Relaxed surfaces of ZrFe3 (Pm-3m)

Miller indices refer to the conventional cell with roughly a = 3.9 Å. A slab's termination, or an adsorbate's site, needn't be the most stable one. Unless it was free, the lattice is the bulk crystal's, which may come from another functional.

A (100) slab (9 Fe and 3 Zr atoms, net moment 19.6 μB), relaxed in r2SCAN with the first 4 atoms held:
12
Lattice="3.8312 0 0 0 3.8312 0 0 0 24.5781" pbc="T T F"
Zr 0 0 11.331
Fe 1.916 1.916 11.331
Fe 1.916 0 13.247
Fe 0 1.916 13.247
Zr 0 0 7.524
Fe 1.916 1.916 8.09
Fe 1.916 0 9.488
Fe 0 1.916 9.488
Zr 0 0 15.239
Fe 1.916 1.916 15.279
Fe 1.916 0 17.246
Fe 0 1.916 17.246

A (111) slab (15 Fe and 5 Zr atoms, net moment 31.5 μB), relaxed in r2SCAN:
20
Lattice="5.4182 0 0 2.7091 4.6923 0 0 0 23.8479" pbc="T T F"
Zr 0 0 7.177
Fe 2.709 0.066 7.76
Fe 1.411 2.313 7.76
Fe 4.007 2.313 7.76
Fe 1.306 0.754 9.657
Fe 4.112 0.754 9.657
Fe 2.709 3.184 9.657
Zr 5.418 3.128 9.915
Zr 2.709 1.564 11.924
Fe 5.418 1.564 11.924
Fe 4.064 3.91 11.924
Fe 6.773 3.91 11.924
Zr 0 0 13.933
Fe 4.112 2.374 14.191
Fe 6.724 2.374 14.191
Fe 5.418 4.636 14.191
Fe 1.411 0.815 16.088
Fe 4.007 0.815 16.088
Fe 2.709 3.063 16.088
Zr 5.418 3.128 16.671

A (310) slab (54 Fe and 18 Zr atoms, net moment 118 μB), relaxed in r2SCAN with the first 28 atoms held:
72
Lattice="7.6625 0 0 0 12.1154 0 0 0 25.9039" pbc="T T F"
Fe 1.916 1.817 11.135
Fe 5.747 1.817 11.135
Fe 1.916 7.875 11.135
Fe 5.747 7.875 11.135
Fe 0 0 11.74
Fe 3.831 0 11.74
Zr 0 6.058 11.74
Zr 3.831 6.058 11.74
Fe 1.916 4.24 12.346
Fe 5.747 4.24 12.346
Fe 1.916 10.298 12.346
Fe 5.747 10.298 12.346
Zr 0 2.423 12.952
Zr 3.831 2.423 12.952
Fe 0 8.481 12.952
Fe 3.831 8.481 12.952
Fe 1.916 0.606 13.558
Fe 5.747 0.606 13.558
Fe 1.916 6.663 13.558
Fe 5.747 6.663 13.558
Fe 0 4.846 14.163
Fe 3.831 4.846 14.163
Zr 0 10.904 14.163
Zr 3.831 10.904 14.163
Fe 1.916 3.029 14.769
Fe 5.747 3.029 14.769
Fe 1.916 9.087 14.769
Fe 5.747 9.087 14.769
Fe 5.747 6.78 7.475
Zr 3.878 4.692 8.001
Zr 7.616 4.692 8.001
Fe 4.498 10.727 8.039
Fe 6.996 10.727 8.039
Fe 1.916 10.851 8.21
Fe 1.916 8.2 8.647
Fe 5.747 8.805 8.75
Zr 0.112 1.183 9.073
Zr 3.719 1.183 9.073
Fe 1.916 3.408 9.117
Fe 5.747 3.133 9.236
Fe 4.026 7.108 9.18
Fe 7.468 7.108 9.18
Fe 1.916 5.78 9.645
Fe 5.747 5.455 9.874
Fe 5.747 11.617 9.983
Zr 0.14 9.701 10.325
Zr 3.691 9.701 10.325
Fe 1.916 11.796 10.401
Fe 0.031 3.636 10.525
Fe 3.8 3.636 10.525
Fe 3.863 1.211 15.379
Fe 7.631 1.211 15.379
Fe 5.747 5.166 15.503
Zr 3.971 7.26 15.578
Zr 7.523 7.26 15.578
Fe 1.916 5.345 15.921
Fe 1.916 11.507 16.03
Fe 5.747 11.182 16.259
Fe 1.916 1.713 16.668
Fe 0.195 9.854 16.724
Fe 3.636 9.854 16.724
Fe 5.747 1.438 16.787
Zr 3.944 3.663 16.831
Zr 7.55 3.663 16.831
Fe 1.916 8.157 17.154
Fe 5.747 8.761 17.257
Fe 5.747 6.111 17.694
Zr 0.047 0.154 17.903
Zr 3.784 0.154 17.903
Fe 0.667 6.235 17.864
Fe 3.164 6.235 17.864
Fe 1.916 10.181 18.429

A (110) slab (48 Fe and 16 Zr atoms, net moment 101.3 μB), relaxed in r2SCAN with the first 24 atoms held:
64
Lattice="7.6625 0 0 3.8312 10.8364 0 0 0 25.8364" pbc="T T F"
Zr 0 0 11.564
Zr 3.831 0 11.564
Fe 3.831 2.709 11.564
Fe 7.662 2.709 11.564
Zr 3.831 5.418 11.564
Zr 7.662 5.418 11.564
Fe 3.831 8.127 11.564
Fe 7.662 8.127 11.564
Fe 1.916 1.355 12.918
Fe 5.747 1.355 12.918
Fe 1.916 4.064 12.918
Fe 5.747 4.064 12.918
Fe 5.747 6.773 12.918
Fe 9.578 6.773 12.918
Fe 5.747 9.482 12.918
Fe 9.578 9.482 12.918
Fe 0 0 14.273
Fe 3.831 0 14.273
Zr 3.831 2.709 14.273
Zr 7.662 2.709 14.273
Fe 3.831 5.418 14.273
Fe 7.662 5.418 14.273
Zr 3.831 8.127 14.273
Zr 7.662 8.127 14.273
Fe 1.916 0.376 8.016
Fe 5.747 0.376 8.016
Fe 5.747 5.785 8.01
Fe 9.578 5.785 8.01
Zr 3.831 3.405 8.623
Zr 7.662 3.405 8.623
Zr 3.831 8.833 8.618
Zr 7.662 8.833 8.618
Fe 3.831 0.814 9.195
Fe 7.662 0.814 9.195
Fe 3.831 6.233 9.187
Fe 7.662 6.233 9.187
Fe 1.916 4.378 10.035
Fe 5.747 4.378 10.035
Fe 5.747 9.797 10.037
Fe 9.578 9.797 10.037
Fe 5.747 7.291 10.244
Fe 9.578 7.291 10.244
Fe 1.916 1.878 10.261
Fe 5.747 1.878 10.261
Fe 1.916 4.522 15.342
Fe 5.747 4.522 15.342
Fe 1.916 0.868 15.366
Fe 5.747 0.868 15.366
Fe 5.747 9.412 15.72
Fe 9.578 9.412 15.72
Fe 5.747 6.876 15.903
Fe 9.578 6.876 15.903
Fe 1.916 2.681 16.833
Fe 5.747 2.681 16.833
Zr 3.831 0.32 17.087
Zr 7.662 0.32 17.087
Zr 3.831 4.966 17.095
Zr 7.662 4.966 17.095
Fe 3.831 8.021 17.112
Fe 7.662 8.021 17.112
Fe 5.747 9.133 18.062
Fe 9.578 9.133 18.062
Fe 5.747 6.788 18.285
Fe 9.578 6.788 18.285
